Relaxed structures from a DFT study of SiHMe3 adsorbed on bare monoclinic ZrO2(-111)

They can include metastable forms and reference structures, such as a clean host or a free molecule. Learned potentials proposed many of the starting structures, and made any amorphous part.

A slab (C3H10O72SiZr36), relaxed in r2SCAN+rVV10 with the first 36 atoms held:
122
Lattice="11.9703 0 0 -4.9808 11.1149 0 0 0 30" pbc="T T F"
O 8.003 3.232 5
O 2.352 6.937 5
O -3.298 10.642 5
O 10.682 0.442 5.446
O 5.032 4.147 5.446
O -0.619 7.852 5.446
O 4.436 0.532 5.537
O -1.214 4.237 5.537
O 5.106 7.942 5.537
O 8.232 0.659 5.926
Zr 9.528 2.347 5.899
O 2.582 4.364 5.926
Zr 3.877 6.052 5.899
O -3.069 8.069 5.926
Zr -1.773 9.757 5.899
O 1.8 2.027 6.142
O 8.12 5.732 6.142
O 2.47 9.437 6.142
Zr 3.832 2.599 6.155
Zr -1.819 6.304 6.155
Zr 4.501 10.009 6.155
Zr 6.307 0.128 6.431
Zr 0.589 0.353 6.428
Zr 0.657 3.833 6.431
Zr 6.909 4.058 6.428
Zr 6.976 7.538 6.431
Zr 1.258 7.763 6.428
O 5.876 2.143 6.948
O 0.226 5.848 6.948
O 6.546 9.553 6.948
O -0.562 2.257 7.149
O 5.758 5.962 7.149
O 0.108 9.667 7.149
O 8.593 3.098 7.498
O 2.943 6.803 7.498
O -2.708 10.508 7.498
O 3.779 2.963 8.138
O -1.872 6.673 8.138
O 4.448 10.381 8.133
O 6.693 0.219 8.509
O 1.047 3.923 8.509
O 7.366 7.625 8.51
O 0.24 0.305 8.74
O 6.564 4.012 8.737
O 0.91 7.714 8.738
Zr 5.542 2.069 9.049
Zr -0.109 5.775 9.048
Zr 6.214 9.479 9.053
O 4.247 0.475 9.195
O -1.405 4.18 9.17
O 4.919 7.879 9.177
Zr -0.277 2.295 9.29
Zr 6.043 6.001 9.286
Zr 0.393 9.705 9.288
Zr 8.621 3.618 9.515
Zr 2.97 7.319 9.515
Zr -2.687 11.015 9.521
O 9.752 1.724 9.636
O 4.095 5.428 9.614
O -1.554 9.135 9.617
Zr 8.451 0.125 9.752
Zr 2.801 3.837 9.754
Zr -2.853 7.544 9.761
O 1.785 1.893 10.068
O 8.099 5.604 10.074
O 2.448 9.306 10.066
O 7.301 1.987 10.293
O 1.649 5.686 10.296
O -3.999 9.39 10.293
O 4.566 2.938 10.67
O -1.092 6.633 10.67
O 5.191 10.302 10.658
O -0.213 2.908 11.287
O 6.082 6.548 11.305
O 0.442 10.252 11.302
O 3.27 7.354 11.648
O 8.915 3.663 11.653
O -2.375 11.06 11.675
O 8.122 0.067 11.862
O 2.476 3.766 11.86
O -3.19 7.483 11.865
Zr 1.444 1.85 12.346
O 0.167 0.217 12.393
Zr 7.691 2.085 12.367
Zr 7.766 5.566 12.375
Zr 2.046 5.78 12.373
Zr 2.118 9.261 12.369
Zr -3.602 9.494 12.399
O 6.546 3.895 12.645
Zr -1.124 7.022 12.647
O 0.906 7.588 12.621
Zr 5.182 10.738 12.637
Zr 4.517 3.31 12.65
O 5.774 1.557 12.908
Zr -1.173 3.576 12.892
Zr 5.141 7.279 12.9
O 6.453 8.991 12.94
Zr -0.498 10.972 12.903
O 0.141 5.255 12.953
O -1.665 9.04 13.224
O 9.558 1.693 13.259
O 3.917 5.387 13.272
O 3.315 1.766 13.363
O -2.333 5.469 13.359
O 3.988 9.156 13.353
O 0.318 2.607 13.8
O 6.667 6.392 13.81
O 1.025 10.077 13.805
H -3.445 10.486 14.37
H 11.066 0.72 15.042
H 5.524 10.119 15.231
H 7.666 7.927 15.605
C 6.157 10.916 15.636
Si -4.029 10.386 15.761
H 1.85 1.496 16.271
H -2.744 8.361 16.32
C -3.805 8.62 16.291
H 10.729 0.041 16.621
H 3.018 0.244 16.723
C 1.958 0.506 16.721
H 7.753 8.457 17.29
H 1.625 0.562 17.76

A slab (C3H10O72SiZr36), relaxed in r2SCAN+rVV10 with the first 36 atoms held:
122
Lattice="11.9703 0 0 -4.9808 11.1149 0 0 0 30" pbc="T T F"
O 8.003 3.232 5
O 2.352 6.937 5
O -3.298 10.642 5
O 10.682 0.442 5.446
O 5.032 4.147 5.446
O -0.619 7.852 5.446
O 4.436 0.532 5.537
O -1.214 4.237 5.537
O 5.106 7.942 5.537
O 8.232 0.659 5.926
Zr 9.528 2.347 5.899
O 2.582 4.364 5.926
Zr 3.877 6.052 5.899
O -3.069 8.069 5.926
Zr -1.773 9.757 5.899
O 1.8 2.027 6.142
O 8.12 5.732 6.142
O 2.47 9.437 6.142
Zr 3.832 2.599 6.155
Zr -1.819 6.304 6.155
Zr 4.501 10.009 6.155
Zr 6.307 0.128 6.431
Zr 0.589 0.353 6.428
Zr 0.657 3.833 6.431
Zr 6.909 4.058 6.428
Zr 6.976 7.538 6.431
Zr 1.258 7.763 6.428
O 5.876 2.143 6.948
O 0.226 5.848 6.948
O 6.546 9.553 6.948
O -0.562 2.257 7.149
O 5.758 5.962 7.149
O 0.108 9.667 7.149
O 8.593 3.098 7.498
O 2.943 6.803 7.498
O -2.708 10.508 7.498
O 3.778 2.968 8.138
O -1.871 6.676 8.133
O 4.448 10.373 8.138
O 6.697 0.218 8.509
O 1.046 3.92 8.509
O 7.362 7.628 8.509
O 0.243 0.307 8.737
O 6.561 4.009 8.738
O 0.91 7.715 8.74
Zr 5.541 2.07 9.048
Zr 6.211 9.479 9.049
Zr -0.106 5.774 9.053
O 4.245 0.475 9.17
O -1.401 4.174 9.177
O 4.916 7.885 9.195
Zr -0.277 2.296 9.286
Zr 6.043 6 9.288
Zr 0.393 9.705 9.29
Zr 8.62 3.613 9.515
Zr 2.964 7.31 9.522
Zr -2.68 11.028 9.515
O 9.745 1.723 9.614
O 4.097 5.43 9.617
O -1.549 9.134 9.636
Zr 8.451 0.132 9.754
Zr 2.797 3.839 9.761
Zr -2.85 7.535 9.753
O 1.779 1.899 10.073
O 8.098 5.601 10.066
O 2.454 9.303 10.068
O 7.299 1.981 10.296
O 1.651 5.685 10.293
O -4 9.396 10.293
O 4.558 2.928 10.67
O -1.129 6.597 10.659
O 5.236 10.348 10.67
O -0.237 2.843 11.304
O 6.092 6.547 11.302
O 0.457 10.317 11.287
O 8.92 3.649 11.648
O 3.275 7.354 11.675
O -2.386 11.072 11.654
O 8.126 0.06 11.86
O 2.46 3.777 11.865
O -3.179 7.477 11.862
Zr 2.113 9.259 12.346
Zr 1.445 1.861 12.374
Zr 7.696 2.074 12.373
Zr 7.768 5.556 12.369
Zr 2.048 5.789 12.399
O 0.836 7.626 12.396
Zr -3.61 9.495 12.367
O 0.226 0.189 12.644
Zr 4.526 3.317 12.647
O 6.557 3.882 12.621
Zr -1.139 7.033 12.638
Zr 5.186 10.72 12.65
Zr -1.18 3.574 12.899
O 0.132 5.285 12.939
Zr 5.152 7.266 12.904
O 6.443 8.966 12.908
Zr -0.503 10.985 12.893
O 5.791 1.549 12.953
O 3.986 5.335 13.223
O 9.567 1.681 13.271
O -1.743 9.102 13.259
O 3.317 1.764 13.359
O -2.333 5.451 13.353
O 3.985 9.176 13.363
O 0.345 2.686 13.81
O 6.675 6.372 13.805
O 0.987 10.017 13.8
H 2.202 6.768 14.373
H -0.219 8.131 15.041
H -0.811 6.425 15.231
H 1.303 4.195 15.557
C -0.163 7.211 15.635
Si 1.611 6.648 15.759
H 2.86 4.595 16.297
C 1.803 4.869 16.259
H 2.552 8.846 16.323
H -0.568 7.458 16.62
H 3.691 7.559 16.749
C 2.636 7.844 16.749
H 1.377 4.697 17.251
H 2.3 7.883 17.788

A slab (C3H10O72SiZr36), relaxed in r2SCAN+rVV10 with the first 36 atoms held:
122
Lattice="11.9703 0 0 -4.9808 11.1149 0 0 0 30" pbc="T T F"
O 8.003 3.232 5
O 2.352 6.937 5
O -3.298 10.642 5
O 10.682 0.442 5.446
O 5.032 4.147 5.446
O -0.619 7.852 5.446
O 4.436 0.532 5.537
O -1.214 4.237 5.537
O 5.106 7.942 5.537
O 8.232 0.659 5.926
Zr 9.528 2.347 5.899
O 2.582 4.364 5.926
Zr 3.877 6.052 5.899
O -3.069 8.069 5.926
Zr -1.773 9.757 5.899
O 1.8 2.027 6.142
O 8.12 5.732 6.142
O 2.47 9.437 6.142
Zr 3.832 2.599 6.155
Zr -1.819 6.304 6.155
Zr 4.501 10.009 6.155
Zr 6.307 0.128 6.431
Zr 0.589 0.353 6.428
Zr 0.657 3.833 6.431
Zr 6.909 4.058 6.428
Zr 6.976 7.538 6.431
Zr 1.258 7.763 6.428
O 5.876 2.143 6.948
O 0.226 5.848 6.948
O 6.546 9.553 6.948
O -0.562 2.257 7.149
O 5.758 5.962 7.149
O 0.108 9.667 7.149
O 8.593 3.098 7.498
O 2.943 6.803 7.498
O -2.708 10.508 7.498
O 3.779 2.963 8.138
O -1.873 6.673 8.138
O 4.448 10.38 8.133
O 6.693 0.218 8.509
O 1.047 3.923 8.509
O 7.366 7.625 8.51
O 0.24 0.305 8.74
O 6.563 4.012 8.737
O 0.91 7.714 8.738
Zr 5.541 2.068 9.049
Zr -0.109 5.775 9.048
Zr 6.214 9.479 9.053
O 4.247 0.475 9.196
O -1.405 4.18 9.171
O 4.919 7.879 9.178
Zr -0.277 2.295 9.29
Zr 6.043 6 9.286
Zr 0.392 9.705 9.288
Zr 8.621 3.617 9.515
Zr 2.97 7.318 9.515
Zr -2.687 11.014 9.522
O 9.752 1.724 9.636
O 4.095 5.428 9.614
O -1.554 9.134 9.617
Zr 8.451 0.125 9.753
Zr 2.801 3.836 9.754
Zr -2.854 7.544 9.761
O 1.784 1.892 10.068
O 8.099 5.603 10.073
O 2.448 9.305 10.066
O 7.301 1.986 10.293
O 1.649 5.686 10.296
O -3.999 9.39 10.293
O 4.566 2.938 10.67
O -1.092 6.633 10.67
O 5.192 10.303 10.659
O -0.214 2.905 11.288
O 6.082 6.547 11.305
O 0.442 10.252 11.302
O 3.269 7.353 11.649
O 8.914 3.662 11.654
O -2.376 11.059 11.675
O 8.122 0.066 11.862
O 2.476 3.765 11.86
O -3.19 7.481 11.865
Zr 1.443 1.849 12.347
O 0.168 0.215 12.4
Zr 7.69 2.084 12.367
Zr 7.765 5.565 12.374
Zr 2.046 5.779 12.374
Zr 2.118 9.26 12.369
Zr -3.602 9.493 12.4
O 6.546 3.894 12.645
Zr -1.125 7.021 12.647
O 0.906 7.587 12.622
Zr 5.181 10.737 12.638
Zr 4.516 3.309 12.65
O 5.774 1.556 12.908
Zr -1.173 3.574 12.893
Zr 5.14 7.278 12.899
O 6.452 8.988 12.939
Zr -0.498 10.971 12.904
O 0.14 5.253 12.952
O -1.665 9.04 13.223
O 9.558 1.691 13.26
O 3.917 5.385 13.272
O 3.315 1.765 13.363
O -2.333 5.468 13.36
O 3.987 9.155 13.354
O 0.318 2.607 13.8
O 6.665 6.39 13.81
O 1.025 10.076 13.805
H -3.45 10.468 14.377
H 11.078 0.707 15.055
H 5.51 10.114 15.235
H 7.629 7.884 15.555
C 6.156 10.899 15.645
Si -4.039 10.339 15.764
H 1.877 1.421 16.341
H -2.783 8.287 16.292
C 8.13 8.559 16.257
H 10.731 0.025 16.631
H 3.023 0.136 16.752
C 1.968 0.416 16.759
H 7.706 8.383 17.249
H 1.637 0.446 17.8

A slab (C3H10O72SiZr36), relaxed in r2SCAN+rVV10 with the first 36 atoms held:
122
Lattice="11.9703 0 0 -4.9808 11.1149 0 0 0 30" pbc="T T F"
O 8.003 3.232 5
O 2.352 6.937 5
O -3.298 10.642 5
O 10.682 0.442 5.446
O 5.032 4.147 5.446
O -0.619 7.852 5.446
O 4.436 0.532 5.537
O -1.214 4.237 5.537
O 5.106 7.942 5.537
O 8.232 0.659 5.926
Zr 9.528 2.347 5.899
O 2.582 4.364 5.926
Zr 3.877 6.052 5.899
O -3.069 8.069 5.926
Zr -1.773 9.757 5.899
O 1.8 2.027 6.142
O 8.12 5.732 6.142
O 2.47 9.437 6.142
Zr 3.832 2.599 6.155
Zr -1.819 6.304 6.155
Zr 4.501 10.009 6.155
Zr 6.307 0.128 6.431
Zr 0.589 0.353 6.428
Zr 0.657 3.833 6.431
Zr 6.909 4.058 6.428
Zr 6.976 7.538 6.431
Zr 1.258 7.763 6.428
O 5.876 2.143 6.948
O 0.226 5.848 6.948
O 6.546 9.553 6.948
O -0.562 2.257 7.149
O 5.758 5.962 7.149
O 0.108 9.667 7.149
O 8.593 3.098 7.498
O 2.943 6.803 7.498
O -2.708 10.508 7.498
O 3.777 2.968 8.138
O -1.872 6.675 8.133
O 4.448 10.373 8.138
O 6.697 0.218 8.509
O 1.046 3.92 8.51
O 7.362 7.628 8.509
O 0.243 0.307 8.737
O 6.561 4.009 8.738
O 0.91 7.715 8.74
Zr 5.541 2.07 9.048
Zr 6.211 9.478 9.049
Zr -0.107 5.774 9.053
O 4.245 0.475 9.171
O -1.401 4.174 9.178
O 4.916 7.885 9.196
Zr -0.277 2.296 9.286
Zr 6.043 6 9.288
Zr 0.393 9.704 9.29
Zr 8.62 3.613 9.515
Zr 2.963 7.309 9.522
Zr -2.68 11.028 9.515
O 9.745 1.723 9.614
O 4.096 5.43 9.617
O -1.549 9.134 9.636
Zr 8.451 0.132 9.754
Zr 2.797 3.839 9.761
Zr -2.85 7.535 9.753
O 1.779 1.899 10.073
O 8.098 5.601 10.066
O 2.454 9.302 10.069
O 7.299 1.981 10.296
O 1.651 5.685 10.294
O -4 9.396 10.293
O 4.558 2.929 10.67
O -1.128 6.598 10.659
O 5.235 10.348 10.67
O -0.238 2.842 11.305
O 6.091 6.546 11.302
O 0.456 10.315 11.288
O 8.919 3.648 11.648
O 3.274 7.354 11.676
O -2.387 11.073 11.653
O 8.126 0.06 11.86
O 2.46 3.777 11.865
O -3.179 7.477 11.862
Zr 2.113 9.259 12.347
Zr 1.445 1.861 12.375
Zr 7.695 2.074 12.373
Zr 7.768 5.555 12.369
Zr 2.047 5.788 12.4
O 0.837 7.625 12.4
Zr -3.611 9.495 12.366
O 0.226 0.189 12.645
Zr 4.526 3.317 12.647
O 6.556 3.882 12.622
Zr -1.139 7.032 12.638
Zr 5.185 10.72 12.65
Zr -1.181 3.574 12.899
O 0.131 5.284 12.939
Zr 5.152 7.266 12.903
O 6.443 8.966 12.907
Zr -0.504 10.985 12.893
O 5.79 1.549 12.952
O 3.984 5.335 13.225
O 9.567 1.681 13.272
O -1.744 9.103 13.258
O 3.317 1.764 13.359
O -2.334 5.45 13.353
O 3.984 9.176 13.364
O 0.345 2.686 13.81
O 6.674 6.372 13.805
O 0.987 10.017 13.8
H 2.188 6.752 14.389
H -0.243 8.131 15.039
H -0.83 6.421 15.22
H 1.28 4.197 15.6
C -0.189 7.209 15.631
Si 1.586 6.652 15.773
C 1.772 4.88 16.301
H 2.502 8.863 16.315
H 2.827 4.604 16.359
H -0.604 7.452 16.613
H 3.653 7.595 16.766
C 2.596 7.867 16.756
H 1.33 4.722 17.288
H 2.252 7.915 17.792

A slab (C3H10O72SiZr36), relaxed in r2SCAN+rVV10 with the first 36 atoms held:
122
Lattice="11.9703 0 0 -4.9808 11.1149 0 0 0 30" pbc="T T F"
O 8.003 3.232 5
O 2.352 6.937 5
O -3.298 10.642 5
O 10.682 0.442 5.446
O 5.032 4.147 5.446
O -0.619 7.852 5.446
O 4.436 0.532 5.537
O -1.214 4.237 5.537
O 5.106 7.942 5.537
O 8.232 0.659 5.926
Zr 9.528 2.347 5.899
O 2.582 4.364 5.926
Zr 3.877 6.052 5.899
O -3.069 8.069 5.926
Zr -1.773 9.757 5.899
O 1.8 2.027 6.142
O 8.12 5.732 6.142
O 2.47 9.437 6.142
Zr 3.832 2.599 6.155
Zr -1.819 6.304 6.155
Zr 4.501 10.009 6.155
Zr 6.307 0.128 6.431
Zr 0.589 0.353 6.428
Zr 0.657 3.833 6.431
Zr 6.909 4.058 6.428
Zr 6.976 7.538 6.431
Zr 1.258 7.763 6.428
O 5.876 2.143 6.948
O 0.226 5.848 6.948
O 6.546 9.553 6.948
O -0.562 2.257 7.149
O 5.758 5.962 7.149
O 0.108 9.667 7.149
O 8.593 3.098 7.498
O 2.943 6.803 7.498
O -2.708 10.508 7.498
O 3.775 2.951 8.139
O -1.877 6.662 8.141
O 4.443 10.359 8.137
O 6.691 0.215 8.509
O 1.041 3.92 8.511
O 7.365 7.624 8.513
O 0.241 0.301 8.737
O 6.562 4.007 8.738
O 0.91 7.712 8.738
Zr 5.54 2.066 9.05
Zr -0.113 5.776 9.053
Zr 6.215 9.476 9.05
O 4.249 0.472 9.206
O -1.399 4.177 9.21
O 4.924 7.881 9.218
Zr -0.278 2.289 9.287
Zr 6.044 5.993 9.289
Zr 0.391 9.7 9.29
Zr 8.617 3.607 9.518
Zr 2.967 7.309 9.516
Zr -2.685 11.015 9.52
O 9.735 1.724 9.593
O 4.086 5.423 9.591
O -1.559 9.131 9.608
Zr 8.449 0.128 9.753
Zr 2.798 3.829 9.756
Zr -2.849 7.535 9.771
O 1.776 1.89 10.069
O 8.102 5.598 10.075
O 2.451 9.299 10.068
O 7.294 1.976 10.299
O 1.646 5.682 10.296
O -4 9.387 10.303
O 4.568 2.945 10.672
O -1.089 6.644 10.677
O 5.236 10.374 10.656
O -0.264 2.777 11.315
O 6.05 6.454 11.314
O 0.425 10.224 11.306
O 8.895 3.636 11.654
O 3.256 7.341 11.657
O -2.415 11.058 11.664
O 8.118 0.048 11.857
O 2.458 3.751 11.854
O -3.191 7.456 11.879
Zr 1.429 1.836 12.377
Zr 7.684 2.062 12.38
Zr 7.75 5.535 12.377
Zr 2.031 5.763 12.375
Zr 2.109 9.245 12.365
Zr -3.618 9.476 12.393
O 0.895 7.571 12.64
Zr 5.175 10.697 12.642
O 0.219 0.154 12.708
Zr 4.508 3.298 12.654
O 6.543 3.866 12.689
Zr -1.137 6.996 12.672
O 6.395 8.925 12.777
O 5.761 1.533 12.899
Zr -1.192 3.539 12.913
O 0.108 5.233 12.889
Zr 5.128 7.25 12.899
Zr -0.512 10.959 12.91
O -1.706 9.081 13.217
O 9.548 1.665 13.279
O 3.896 5.356 13.278
O 3.306 1.755 13.356
O -2.349 5.433 13.363
O 3.975 9.158 13.371
O 0.338 2.662 13.811
O 6.665 6.388 13.81
O 1.017 10.056 13.803
H 8.049 8.154 14.873
H -3.831 9.96 14.94
H -0.208 7.99 14.966
H -1.518 6.767 15.293
H 3.333 0.147 15.393
C -3.72 9.025 15.507
C -0.914 7.588 15.701
H -0.125 10.564 16.001
H 7.441 9.045 16.241
C -1.196 10.656 16.19
Si -2.024 8.973 16.335
H -0.32 7.152 16.506
H 3.651 0.128 17.1
H -2.257 8.696 17.782

A slab (C3H10O72SiZr36), relaxed in r2SCAN+rVV10 with the first 36 atoms held:
122
Lattice="11.9703 0 0 -4.9808 11.1149 0 0 0 30" pbc="T T F"
O 8.003 3.232 5
O 2.352 6.937 5
O -3.298 10.642 5
O 10.682 0.442 5.446
O 5.032 4.147 5.446
O -0.619 7.852 5.446
O 4.436 0.532 5.537
O -1.214 4.237 5.537
O 5.106 7.942 5.537
O 8.232 0.659 5.926
Zr 9.528 2.347 5.899
O 2.582 4.364 5.926
Zr 3.877 6.052 5.899
O -3.069 8.069 5.926
Zr -1.773 9.757 5.899
O 1.8 2.027 6.142
O 8.12 5.732 6.142
O 2.47 9.437 6.142
Zr 3.832 2.599 6.155
Zr -1.819 6.304 6.155
Zr 4.501 10.009 6.155
Zr 6.307 0.128 6.431
Zr 0.589 0.353 6.428
Zr 0.657 3.833 6.431
Zr 6.909 4.058 6.428
Zr 6.976 7.538 6.431
Zr 1.258 7.763 6.428
O 5.876 2.143 6.948
O 0.226 5.848 6.948
O 6.546 9.553 6.948
O -0.562 2.257 7.149
O 5.758 5.962 7.149
O 0.108 9.667 7.149
O 8.593 3.098 7.498
O 2.943 6.803 7.498
O -2.708 10.508 7.498
O 3.777 2.954 8.136
O -1.882 6.635 8.14
O 4.442 10.36 8.137
O 6.694 0.216 8.512
O 1.037 3.919 8.521
O 7.362 7.624 8.509
O 0.243 0.309 8.745
O 6.561 4.006 8.735
O 0.907 7.709 8.731
Zr 5.542 2.069 9.047
Zr -0.106 5.774 9.05
Zr 6.208 9.483 9.049
O 4.257 0.469 9.205
O 4.921 7.882 9.206
O -1.388 4.171 9.272
Zr 6.045 5.996 9.287
Zr 0.394 9.697 9.288
Zr -0.284 2.297 9.35
Zr 8.617 3.602 9.521
Zr 2.967 7.312 9.517
Zr -2.681 11.005 9.494
O 9.727 1.724 9.597
O 4.091 5.427 9.599
O -1.566 9.129 9.583
Zr 2.803 3.842 9.748
Zr 8.448 0.122 9.757
Zr -2.855 7.536 9.752
O 1.809 1.884 10.06
O 8.096 5.59 10.07
O 2.442 9.29 10.061
O 7.301 1.988 10.301
O 1.646 5.686 10.297
O -4.005 9.395 10.288
O 4.566 2.946 10.659
O -1.073 6.672 10.662
O 5.235 10.36 10.664
O 6.055 6.504 11.307
O 0.397 10.179 11.315
O -0.238 2.657 11.395
O -2.409 11.059 11.644
O 8.91 3.655 11.701
O 3.245 7.336 11.661
O 8.069 0.017 11.834
O 2.451 3.744 11.843
O -3.2 7.474 11.832
Zr 1.477 1.764 12.271
Zr 7.686 2.042 12.375
Zr 7.728 5.553 12.372
Zr 2.023 5.75 12.381
Zr 2.104 9.234 12.376
Zr -3.629 9.465 12.373
Zr 4.515 3.304 12.639
O 6.537 3.864 12.634
Zr -1.14 7.034 12.639
O 0.247 0.147 12.708
O 0.894 7.554 12.681
Zr 5.17 10.711 12.652
O 5.768 1.527 12.902
O 0.107 5.198 12.913
Zr 5.121 7.261 12.908
O 6.43 8.925 12.874
Zr -0.504 10.955 12.918
Zr -1.304 3.647 13.001
O 9.564 1.572 13.152
O 3.323 1.75 13.31
O 3.889 5.349 13.272
O -2.358 5.537 13.305
O -1.75 9.072 13.26
O 3.974 9.155 13.359
O 6.633 6.359 13.807
O 1.008 10.062 13.809
O 0.463 2.569 13.952
H 10.153 3.481 14.796
H 2.038 0.086 15.23
H 6.15 11.009 15.313
Si 0.442 2.007 15.525
H 10.018 1.266 15.593
H 2.899 1.521 15.808
C 10.984 0.839 15.855
C 1.965 0.964 15.882
H 1.337 4.093 16.472
H -0.427 4.054 16.616
C 0.478 3.454 16.695
H 1.874 0.584 16.904
H 10.971 0.569 16.915
H 0.582 3.112 17.728

A slab (C3H10O72SiZr36), relaxed in r2SCAN+rVV10 with the first 36 atoms held:
122
Lattice="11.9703 0 0 -4.9808 11.1149 0 0 0 30" pbc="T T F"
O 8.003 3.232 5
O 2.352 6.937 5
O -3.298 10.642 5
O 10.682 0.442 5.446
O 5.032 4.147 5.446
O -0.619 7.852 5.446
O 4.436 0.532 5.537
O -1.214 4.237 5.537
O 5.106 7.942 5.537
O 8.232 0.659 5.926
Zr 9.528 2.347 5.899
O 2.582 4.364 5.926
Zr 3.877 6.052 5.899
O -3.069 8.069 5.926
Zr -1.773 9.757 5.899
O 1.8 2.027 6.142
O 8.12 5.732 6.142
O 2.47 9.437 6.142
Zr 3.832 2.599 6.155
Zr -1.819 6.304 6.155
Zr 4.501 10.009 6.155
Zr 6.307 0.128 6.431
Zr 0.589 0.353 6.428
Zr 0.657 3.833 6.431
Zr 6.909 4.058 6.428
Zr 6.976 7.538 6.431
Zr 1.258 7.763 6.428
O 5.876 2.143 6.948
O 0.226 5.848 6.948
O 6.546 9.553 6.948
O -0.562 2.257 7.149
O 5.758 5.962 7.149
O 0.108 9.667 7.149
O 8.593 3.098 7.498
O 2.943 6.803 7.498
O -2.708 10.508 7.498
O 3.775 2.967 8.138
O -1.878 6.665 8.142
O 4.453 10.394 8.129
O 6.698 0.221 8.509
O 1.046 3.92 8.513
O 7.368 7.624 8.511
O 0.238 0.315 8.736
O 6.565 4.018 8.73
O 0.914 7.717 8.743
Zr 5.538 2.068 9.045
Zr -0.11 5.782 9.044
O 4.914 7.88 9.149
Zr 6.224 9.477 9.056
O 4.252 0.475 9.179
O -1.4 4.175 9.19
Zr -0.278 2.296 9.307
Zr 6.042 6.009 9.283
Zr 0.391 9.715 9.302
Zr 8.616 3.624 9.504
Zr 2.971 7.326 9.518
Zr -2.692 11.001 9.498
O 4.097 5.433 9.629
O -1.549 9.13 9.6
Zr 8.45 0.123 9.745
O 9.757 1.725 9.655
Zr 2.802 3.844 9.755
Zr -2.86 7.561 9.782
O 1.788 1.89 10.082
O 8.092 5.607 10.08
O 2.442 9.313 10.073
O 7.303 1.999 10.289
O 1.65 5.685 10.3
O -3.991 9.402 10.281
O 5.158 10.26 10.647
O 4.567 2.942 10.66
O -1.086 6.631 10.673
O -0.185 2.91 11.334
O 6.09 6.615 11.292
O 0.435 10.26 11.325
O 8.95 3.672 11.64
O 3.275 7.356 11.648
O -2.321 11.081 11.603
O 8.134 0.085 11.865
O 2.47 3.744 11.865
O -3.181 7.503 11.883
O 0.131 0.265 12.203
Zr 1.549 1.735 12.291
Zr 7.68 2.087 12.359
Zr 7.76 5.613 12.365
Zr 2.054 5.766 12.374
Zr 2.111 9.269 12.374
Zr -3.574 9.562 12.468
Zr 4.542 3.337 12.632
O 6.565 3.919 12.581
Zr -1.106 7.024 12.643
O 0.925 7.565 12.637
Zr 5.196 10.752 12.606
Zr -1.248 3.608 12.831
O 5.801 1.574 12.938
Zr 5.143 7.324 12.895
O 0.156 5.201 12.993
O 6.469 9.052 12.974
Zr -0.528 10.949 12.958
O -1.57 9.005 13.158
O 9.58 1.737 13.259
O 3.364 1.8 13.335
O 3.927 5.39 13.259
O -2.329 5.457 13.334
O 3.993 9.176 13.337
O 6.657 6.409 13.796
O 1.039 10.085 13.819
O 0.337 2.51 13.9
H -3.126 10.854 13.921
H 6.84 10.846 15.133
H 10.228 0.515 15.425
Si 0.11 2.163 15.509
H 9.928 3.455 15.631
C 11.283 0.485 15.717
H 2.42 1.486 15.997
H -0.652 4.496 15.989
C -1.062 3.491 16.122
H 2.216 3.223 16.241
C 1.743 2.249 16.388
H 11.316 0.15 16.757
H -1.268 3.363 17.189
H 1.628 2.087 17.462
